Relaxed structures from a DFT study of these cases:
- iodoethane adsorbed on bare Mo(110)
- the reaction EtI → I* + C2H5* (EtI = iodoethane) on bare Mo(110)
- the reaction EtI → C2H5* + I* (EtI = iodoethane) on bare Mo(110)

They can include metastable forms and reference structures, such as a clean host or a free molecule. Learned potentials proposed many of the starting structures, and made any amorphous part.

A slab (C2H5IMo64), relaxed in r2SCAN+rVV10 with the first 32 atoms held:
72
Lattice="10.8912 0 0 -3.6304 10.2683 0 0 0 25" pbc="T T F"
Mo 0.908 1.284 6
Mo 3.63 1.284 6
Mo 6.353 1.284 6
Mo 9.076 1.284 6
Mo 0 3.851 6
Mo 2.723 3.851 6
Mo 5.446 3.851 6
Mo 8.168 3.851 6
Mo -0.908 6.418 6
Mo 1.815 6.418 6
Mo 4.538 6.418 6
Mo 7.261 6.418 6
Mo -1.815 8.985 6
Mo 0.908 8.985 6
Mo 3.63 8.985 6
Mo 6.353 8.985 6
Mo 0 0 8.223
Mo 2.723 0 8.223
Mo 5.446 0 8.223
Mo 8.168 0 8.223
Mo -0.908 2.567 8.223
Mo 1.815 2.567 8.223
Mo 4.538 2.567 8.223
Mo 7.261 2.567 8.223
Mo -1.815 5.134 8.223
Mo 0.908 5.134 8.223
Mo 3.63 5.134 8.223
Mo 6.353 5.134 8.223
Mo -2.723 7.701 8.223
Mo 0 7.701 8.223
Mo 2.723 7.701 8.223
Mo 5.446 7.701 8.223
Mo 6.357 1.281 10.446
Mo 2.711 3.847 10.45
Mo 7.276 6.42 10.443
Mo 3.625 8.989 10.444
Mo 0.909 1.283 10.459
Mo 3.633 1.28 10.455
Mo 9.077 1.282 10.452
Mo -0.001 3.851 10.45
Mo 5.442 3.855 10.461
Mo 8.163 3.854 10.454
Mo -0.906 6.417 10.45
Mo 1.819 6.414 10.454
Mo 4.541 6.409 10.463
Mo -1.815 8.985 10.46
Mo 0.906 8.985 10.452
Mo 6.349 8.984 10.457
Mo 0.007 0.001 12.592
Mo 2.718 -0.001 12.594
Mo 8.159 0.009 12.592
Mo 4.535 2.531 12.557
Mo 7.273 2.543 12.587
Mo 1.807 2.567 12.587
Mo 9.981 2.568 12.588
Mo -1.816 5.134 12.588
Mo 0.908 5.134 12.59
Mo 6.387 5.11 12.637
Mo 3.588 5.171 12.644
Mo -2.713 7.701 12.584
Mo 0.001 7.701 12.588
Mo 2.714 7.719 12.586
Mo 5.444 7.728 12.551
Mo 1.82 10.261 12.596
I 5.024 4.912 15.063
H 4.681 7.567 15.408
H 7.177 7.233 15.714
C 5.098 6.893 16.161
C 6.504 7.206 16.577
H 4.394 6.75 16.98
H 6.534 8.196 17.042
H 6.89 6.483 17.298

A slab (C2H5IMo64), relaxed in r2SCAN+rVV10 with the first 32 atoms held:
72
Lattice="10.8912 0 0 -3.6304 10.2683 0 0 0 25" pbc="T T F"
Mo 0.908 1.284 6
Mo 3.63 1.284 6
Mo 6.353 1.284 6
Mo 9.076 1.284 6
Mo 0 3.851 6
Mo 2.723 3.851 6
Mo 5.446 3.851 6
Mo 8.168 3.851 6
Mo -0.908 6.418 6
Mo 1.815 6.418 6
Mo 4.538 6.418 6
Mo 7.261 6.418 6
Mo -1.815 8.985 6
Mo 0.908 8.985 6
Mo 3.63 8.985 6
Mo 6.353 8.985 6
Mo 0 0 8.223
Mo 2.723 0 8.223
Mo 5.446 0 8.223
Mo 8.168 0 8.223
Mo -0.908 2.567 8.223
Mo 1.815 2.567 8.223
Mo 4.538 2.567 8.223
Mo 7.261 2.567 8.223
Mo -1.815 5.134 8.223
Mo 0.908 5.134 8.223
Mo 3.63 5.134 8.223
Mo 6.353 5.134 8.223
Mo -2.723 7.701 8.223
Mo 0 7.701 8.223
Mo 2.723 7.701 8.223
Mo 5.446 7.701 8.223
Mo 3.628 1.279 10.443
Mo 9.081 1.277 10.447
Mo -0.003 3.834 10.433
Mo 7.271 6.42 10.437
Mo 3.646 8.988 10.429
Mo 0.908 1.285 10.453
Mo 6.341 1.286 10.466
Mo 2.727 3.845 10.465
Mo 5.437 3.85 10.455
Mo 8.169 3.854 10.463
Mo -0.902 6.416 10.468
Mo 1.809 6.42 10.455
Mo 4.541 6.421 10.458
Mo -1.811 8.986 10.457
Mo 0.913 8.977 10.471
Mo 6.353 8.981 10.456
Mo 0.004 -0.001 12.586
Mo 2.727 0.014 12.589
Mo 5.451 0.011 12.552
Mo 7.335 2.521 12.562
Mo -0.897 2.558 12.592
Mo 1.805 2.567 12.583
Mo 0.915 5.109 12.611
Mo 3.633 5.117 12.588
Mo 6.363 5.102 12.631
Mo 9.047 5.125 12.58
Mo -0.072 7.75 12.63
Mo 2.758 7.671 12.612
Mo 5.431 7.707 12.573
Mo 8.167 7.687 12.592
Mo 4.546 10.267 12.591
Mo 4.535 2.604 12.725
C 4.86 4.295 14.396
H 4.964 2.006 14.6
H 5.827 4.833 14.638
H 4.087 4.972 14.816
I 1.291 6.78 14.912
C 4.838 2.99 15.186
H 3.912 2.868 15.745
H 5.696 2.914 15.857

A slab (C2H5IMo64), relaxed in r2SCAN+rVV10 with the first 32 atoms held:
72
Lattice="10.8912 0 0 -3.6304 10.2683 0 0 0 25" pbc="T T F"
Mo 0.908 1.284 6
Mo 3.63 1.284 6
Mo 6.353 1.284 6
Mo 9.076 1.284 6
Mo 0 3.851 6
Mo 2.723 3.851 6
Mo 5.446 3.851 6
Mo 8.168 3.851 6
Mo -0.908 6.418 6
Mo 1.815 6.418 6
Mo 4.538 6.418 6
Mo 7.261 6.418 6
Mo -1.815 8.985 6
Mo 0.908 8.985 6
Mo 3.63 8.985 6
Mo 6.353 8.985 6
Mo 0 0 8.223
Mo 2.723 0 8.223
Mo 5.446 0 8.223
Mo 8.168 0 8.223
Mo -0.908 2.567 8.223
Mo 1.815 2.567 8.223
Mo 4.538 2.567 8.223
Mo 7.261 2.567 8.223
Mo -1.815 5.134 8.223
Mo 0.908 5.134 8.223
Mo 3.63 5.134 8.223
Mo 6.353 5.134 8.223
Mo -2.723 7.701 8.223
Mo 0 7.701 8.223
Mo 2.723 7.701 8.223
Mo 5.446 7.701 8.223
Mo 2.725 3.835 10.445
Mo -0.913 6.423 10.444
Mo 7.264 6.414 10.447
Mo 3.63 8.998 10.448
Mo 0.908 1.284 10.459
Mo 3.633 1.282 10.45
Mo 6.352 1.284 10.451
Mo 9.077 1.283 10.46
Mo 8.17 3.85 10.452
Mo -0.001 3.853 10.458
Mo 5.44 3.854 10.454
Mo 1.823 6.418 10.462
Mo 4.533 6.42 10.462
Mo -1.817 8.987 10.452
Mo 0.913 8.982 10.452
Mo 6.357 8.983 10.454
Mo 2.723 -0.001 12.587
Mo 5.446 0.001 12.592
Mo 8.165 0.008 12.586
Mo 10.889 0.002 12.593
Mo 1.817 2.556 12.584
Mo 4.537 2.568 12.588
Mo 7.26 2.57 12.589
Mo 9.983 2.561 12.594
Mo 0.883 5.125 12.552
Mo 3.663 5.11 12.638
Mo 6.38 5.13 12.589
Mo 9.065 5.141 12.594
Mo -2.716 7.699 12.596
Mo -0.018 7.703 12.585
Mo 2.675 7.732 12.642
Mo 5.481 7.714 12.557
I 3.382 6.486 15.061
H 1.008 5.237 15.434
H 0.419 7.704 15.537
C 1.47 5.923 16.148
C 0.656 7.144 16.449
H -0.297 6.849 16.9
H 1.836 5.385 17.021
H 1.166 7.817 17.141

A slab (C2H5IMo64), relaxed in r2SCAN+rVV10 with the first 32 atoms held:
72
Lattice="10.8912 0 0 -3.6304 10.2683 0 0 0 25" pbc="T T F"
Mo 0.908 1.284 6
Mo 3.63 1.284 6
Mo 6.353 1.284 6
Mo 9.076 1.284 6
Mo 0 3.851 6
Mo 2.723 3.851 6
Mo 5.446 3.851 6
Mo 8.168 3.851 6
Mo -0.908 6.418 6
Mo 1.815 6.418 6
Mo 4.538 6.418 6
Mo 7.261 6.418 6
Mo -1.815 8.985 6
Mo 0.908 8.985 6
Mo 3.63 8.985 6
Mo 6.353 8.985 6
Mo 0 0 8.223
Mo 2.723 0 8.223
Mo 5.446 0 8.223
Mo 8.168 0 8.223
Mo -0.908 2.567 8.223
Mo 1.815 2.567 8.223
Mo 4.538 2.567 8.223
Mo 7.261 2.567 8.223
Mo -1.815 5.134 8.223
Mo 0.908 5.134 8.223
Mo 3.63 5.134 8.223
Mo 6.353 5.134 8.223
Mo -2.723 7.701 8.223
Mo 0 7.701 8.223
Mo 2.723 7.701 8.223
Mo 5.446 7.701 8.223
Mo 0.927 1.293 10.444
Mo 6.358 1.281 10.442
Mo 8.171 3.848 10.432
Mo -0.912 6.416 10.446
Mo 0.902 8.987 10.439
Mo 3.633 1.281 10.451
Mo 9.084 1.276 10.464
Mo -0.006 3.849 10.459
Mo 2.713 3.848 10.45
Mo 5.431 3.86 10.462
Mo 1.824 6.409 10.465
Mo 4.542 6.409 10.456
Mo 7.252 6.421 10.466
Mo -1.823 8.986 10.456
Mo 3.633 8.986 10.463
Mo 6.345 8.993 10.463
Mo 8.098 0.034 12.628
Mo 4.538 2.543 12.571
Mo 1.829 2.576 12.577
Mo 7.26 2.568 12.584
Mo 9.976 2.584 12.566
Mo 0.897 5.141 12.572
Mo 6.398 5.07 12.601
Mo 9.064 5.136 12.597
Mo -2.681 7.664 12.583
Mo -0.005 7.708 12.595
Mo 2.658 7.735 12.558
Mo -3.587 10.253 12.61
Mo -0.916 10.267 12.592
Mo 1.806 10.264 12.596
Mo 3.649 5.144 12.712
Mo 5.423 7.71 12.65
C 5.149 5.83 14.378
H 2.986 5.091 14.611
H 6.061 5.253 14.7
H 5.374 6.869 14.695
I 5.872 9.639 14.969
C 3.951 5.343 15.186
H 4.171 4.425 15.731
H 3.59 6.114 15.867

A slab (C2H5IMo64), relaxed in r2SCAN+rVV10 with the first 32 atoms held:
72
Lattice="10.8912 0 0 -3.6304 10.2683 0 0 0 25" pbc="T T F"
Mo 0.908 1.284 6
Mo 3.63 1.284 6
Mo 6.353 1.284 6
Mo 9.076 1.284 6
Mo 0 3.851 6
Mo 2.723 3.851 6
Mo 5.446 3.851 6
Mo 8.168 3.851 6
Mo -0.908 6.418 6
Mo 1.815 6.418 6
Mo 4.538 6.418 6
Mo 7.261 6.418 6
Mo -1.815 8.985 6
Mo 0.908 8.985 6
Mo 3.63 8.985 6
Mo 6.353 8.985 6
Mo 0 0 8.223
Mo 2.723 0 8.223
Mo 5.446 0 8.223
Mo 8.168 0 8.223
Mo -0.908 2.567 8.223
Mo 1.815 2.567 8.223
Mo 4.538 2.567 8.223
Mo 7.261 2.567 8.223
Mo -1.815 5.134 8.223
Mo 0.908 5.134 8.223
Mo 3.63 5.134 8.223
Mo 6.353 5.134 8.223
Mo -2.723 7.701 8.223
Mo 0 7.701 8.223
Mo 2.723 7.701 8.223
Mo 5.446 7.701 8.223
Mo 0.904 1.285 10.446
Mo 0.007 3.846 10.444
Mo 4.536 6.419 10.45
Mo 7.246 6.416 10.444
Mo 0.92 8.988 10.448
Mo 3.628 1.286 10.455
Mo 6.353 1.284 10.46
Mo 9.075 1.283 10.453
Mo 2.726 3.849 10.452
Mo 5.446 3.852 10.459
Mo 8.171 3.85 10.457
Mo -0.911 6.425 10.463
Mo 1.811 6.422 10.454
Mo -1.811 8.98 10.463
Mo 3.631 8.984 10.451
Mo 6.358 8.98 10.454
Mo 2.723 0.037 12.557
Mo 10.88 0.026 12.588
Mo -0.897 2.557 12.592
Mo 1.811 2.574 12.597
Mo 4.541 2.566 12.593
Mo 7.254 2.565 12.593
Mo 0.918 5.114 12.586
Mo 3.632 5.133 12.588
Mo 6.343 5.131 12.583
Mo 9.075 5.108 12.55
Mo 0.045 7.667 12.642
Mo 2.722 7.701 12.591
Mo 5.448 7.7 12.587
Mo 8.135 7.725 12.64
Mo 1.825 10.266 12.587
Mo 4.541 10.266 12.589
I -1.363 7.906 15.063
H -1.716 5.244 15.38
H 0.796 5.554 15.575
C -1.261 5.903 16.124
C 0.157 5.558 16.466
H 0.194 4.552 16.895
H -1.925 6.04 16.975
H 0.584 6.252 17.192

A slab (C2H5IMo64), relaxed in r2SCAN+rVV10 with the first 32 atoms held:
72
Lattice="10.8912 0 0 -3.6304 10.2683 0 0 0 25" pbc="T T F"
Mo 0.908 1.284 6
Mo 3.63 1.284 6
Mo 6.353 1.284 6
Mo 9.076 1.284 6
Mo 0 3.851 6
Mo 2.723 3.851 6
Mo 5.446 3.851 6
Mo 8.168 3.851 6
Mo -0.908 6.418 6
Mo 1.815 6.418 6
Mo 4.538 6.418 6
Mo 7.261 6.418 6
Mo -1.815 8.985 6
Mo 0.908 8.985 6
Mo 3.63 8.985 6
Mo 6.353 8.985 6
Mo 0 0 8.223
Mo 2.723 0 8.223
Mo 5.446 0 8.223
Mo 8.168 0 8.223
Mo -0.908 2.567 8.223
Mo 1.815 2.567 8.223
Mo 4.538 2.567 8.223
Mo 7.261 2.567 8.223
Mo -1.815 5.134 8.223
Mo 0.908 5.134 8.223
Mo 3.63 5.134 8.223
Mo 6.353 5.134 8.223
Mo -2.723 7.701 8.223
Mo 0 7.701 8.223
Mo 2.723 7.701 8.223
Mo 5.446 7.701 8.223
Mo 3.615 1.281 10.445
Mo 8.181 3.856 10.448
Mo 4.535 6.419 10.447
Mo 3.637 8.981 10.444
Mo 0.907 1.284 10.451
Mo 6.35 1.292 10.462
Mo 9.072 1.288 10.453
Mo 0.001 3.849 10.451
Mo 2.729 3.846 10.454
Mo 5.449 3.846 10.462
Mo -0.907 6.418 10.46
Mo 1.816 6.418 10.453
Mo 7.259 6.421 10.455
Mo -1.814 8.984 10.458
Mo 0.91 8.984 10.459
Mo 6.355 8.983 10.451
Mo 0.003 0.001 12.587
Mo 2.712 -0.001 12.586
Mo 7.304 2.533 12.641
Mo -0.908 2.567 12.592
Mo 1.819 2.568 12.589
Mo 4.504 2.591 12.639
Mo -1.807 5.133 12.587
Mo 0.91 5.133 12.589
Mo 3.619 5.159 12.59
Mo 6.354 5.17 12.559
Mo -2.719 7.701 12.592
Mo -0.005 7.701 12.594
Mo 2.733 7.695 12.593
Mo 5.441 7.708 12.596
Mo 1.815 10.241 12.552
Mo 4.547 10.25 12.588
I 5.897 2.78 15.061
H 5.472 0.131 15.457
H 8.006 0.371 15.464
C 6.005 0.788 16.149
C 7.431 0.402 16.398
H 3.84 9.665 16.829
H 5.413 0.971 17.044
H 7.93 1.089 17.083

A slab (C2H5IMo64), relaxed in r2SCAN+rVV10 with the first 32 atoms held:
72
Lattice="10.8912 0 0 -3.6304 10.2683 0 0 0 25" pbc="T T F"
Mo 0.908 1.284 6
Mo 3.63 1.284 6
Mo 6.353 1.284 6
Mo 9.076 1.284 6
Mo 0 3.851 6
Mo 2.723 3.851 6
Mo 5.446 3.851 6
Mo 8.168 3.851 6
Mo -0.908 6.418 6
Mo 1.815 6.418 6
Mo 4.538 6.418 6
Mo 7.261 6.418 6
Mo -1.815 8.985 6
Mo 0.908 8.985 6
Mo 3.63 8.985 6
Mo 6.353 8.985 6
Mo 0 0 8.223
Mo 2.723 0 8.223
Mo 5.446 0 8.223
Mo 8.168 0 8.223
Mo -0.908 2.567 8.223
Mo 1.815 2.567 8.223
Mo 4.538 2.567 8.223
Mo 7.261 2.567 8.223
Mo -1.815 5.134 8.223
Mo 0.908 5.134 8.223
Mo 3.63 5.134 8.223
Mo 6.353 5.134 8.223
Mo -2.723 7.701 8.223
Mo 0 7.701 8.223
Mo 2.723 7.701 8.223
Mo 5.446 7.701 8.223
Mo 0.913 1.286 10.45
Mo 6.352 1.287 10.448
Mo 5.428 3.844 10.438
Mo 4.541 6.403 10.445
Mo -1.818 9.009 10.446
Mo 0.91 8.984 10.449
Mo 3.633 1.283 10.463
Mo 9.089 1.274 10.458
Mo 2.719 3.848 10.46
Mo -0.005 3.852 10.452
Mo 8.162 3.856 10.459
Mo -0.904 6.415 10.452
Mo 1.821 6.417 10.452
Mo 7.262 6.414 10.464
Mo 3.636 8.982 10.461
Mo 6.358 8.987 10.459
Mo 5.456 0.001 12.595
Mo 8.13 0.049 12.607
Mo 1.808 2.564 12.583
Mo 4.532 2.569 12.582
Mo 7.263 2.564 12.572
Mo 9.978 2.577 12.581
Mo -1.747 5.087 12.64
Mo 0.913 5.137 12.591
Mo 3.642 5.142 12.59
Mo 6.326 5.168 12.61
Mo -2.675 7.663 12.575
Mo 0.019 7.699 12.58
Mo 2.717 7.707 12.581
Mo 5.429 7.734 12.623
Mo -0.898 10.263 12.565
Mo 7.232 10.249 12.711
C 5.728 9.46 14.375
H -2.977 10.115 14.602
H 5.513 8.388 14.653
H 4.819 10.003 14.743
I 7.776 6.02 14.927
C 6.932 9.936 15.177
H 10.362 0.606 15.692
H 7.269 9.178 15.886

A slab (C2H5IMo64), relaxed in r2SCAN+rVV10 with the first 32 atoms held:
72
Lattice="10.8912 0 0 -3.6304 10.2683 0 0 0 25" pbc="T T F"
Mo 0.908 1.284 6
Mo 3.63 1.284 6
Mo 6.353 1.284 6
Mo 9.076 1.284 6
Mo 0 3.851 6
Mo 2.723 3.851 6
Mo 5.446 3.851 6
Mo 8.168 3.851 6
Mo -0.908 6.418 6
Mo 1.815 6.418 6
Mo 4.538 6.418 6
Mo 7.261 6.418 6
Mo -1.815 8.985 6
Mo 0.908 8.985 6
Mo 3.63 8.985 6
Mo 6.353 8.985 6
Mo 0 0 8.223
Mo 2.723 0 8.223
Mo 5.446 0 8.223
Mo 8.168 0 8.223
Mo -0.908 2.567 8.223
Mo 1.815 2.567 8.223
Mo 4.538 2.567 8.223
Mo 7.261 2.567 8.223
Mo -1.815 5.134 8.223
Mo 0.908 5.134 8.223
Mo 3.63 5.134 8.223
Mo 6.353 5.134 8.223
Mo -2.723 7.701 8.223
Mo 0 7.701 8.223
Mo 2.723 7.701 8.223
Mo 5.446 7.701 8.223
Mo 0.914 1.286 10.45
Mo 6.352 1.287 10.448
Mo 5.428 3.844 10.438
Mo 4.541 6.403 10.445
Mo -1.818 9.009 10.446
Mo 0.911 8.984 10.449
Mo 3.634 1.283 10.462
Mo 9.089 1.274 10.458
Mo 2.719 3.848 10.461
Mo -0.005 3.852 10.452
Mo 8.161 3.856 10.459
Mo -0.904 6.415 10.452
Mo 1.82 6.417 10.452
Mo 7.262 6.413 10.463
Mo 3.637 8.982 10.462
Mo 6.358 8.987 10.459
Mo 5.455 0.002 12.596
Mo 8.129 0.05 12.607
Mo 1.808 2.563 12.583
Mo 4.531 2.567 12.582
Mo 7.264 2.564 12.572
Mo 9.977 2.577 12.581
Mo -1.747 5.087 12.64
Mo 0.912 5.136 12.59
Mo 3.643 5.142 12.59
Mo 6.326 5.168 12.61
Mo -2.675 7.662 12.576
Mo 0.018 7.7 12.579
Mo 2.717 7.707 12.581
Mo 5.43 7.734 12.623
Mo -0.898 10.262 12.565
Mo 7.232 10.249 12.711
C 5.729 9.461 14.373
H -2.98 10.133 14.603
H 5.515 8.389 14.653
H 4.818 10.003 14.737
I 7.776 6.02 14.927
C 6.93 9.94 15.177
H 10.354 0.605 15.699
H 7.275 9.18 15.88
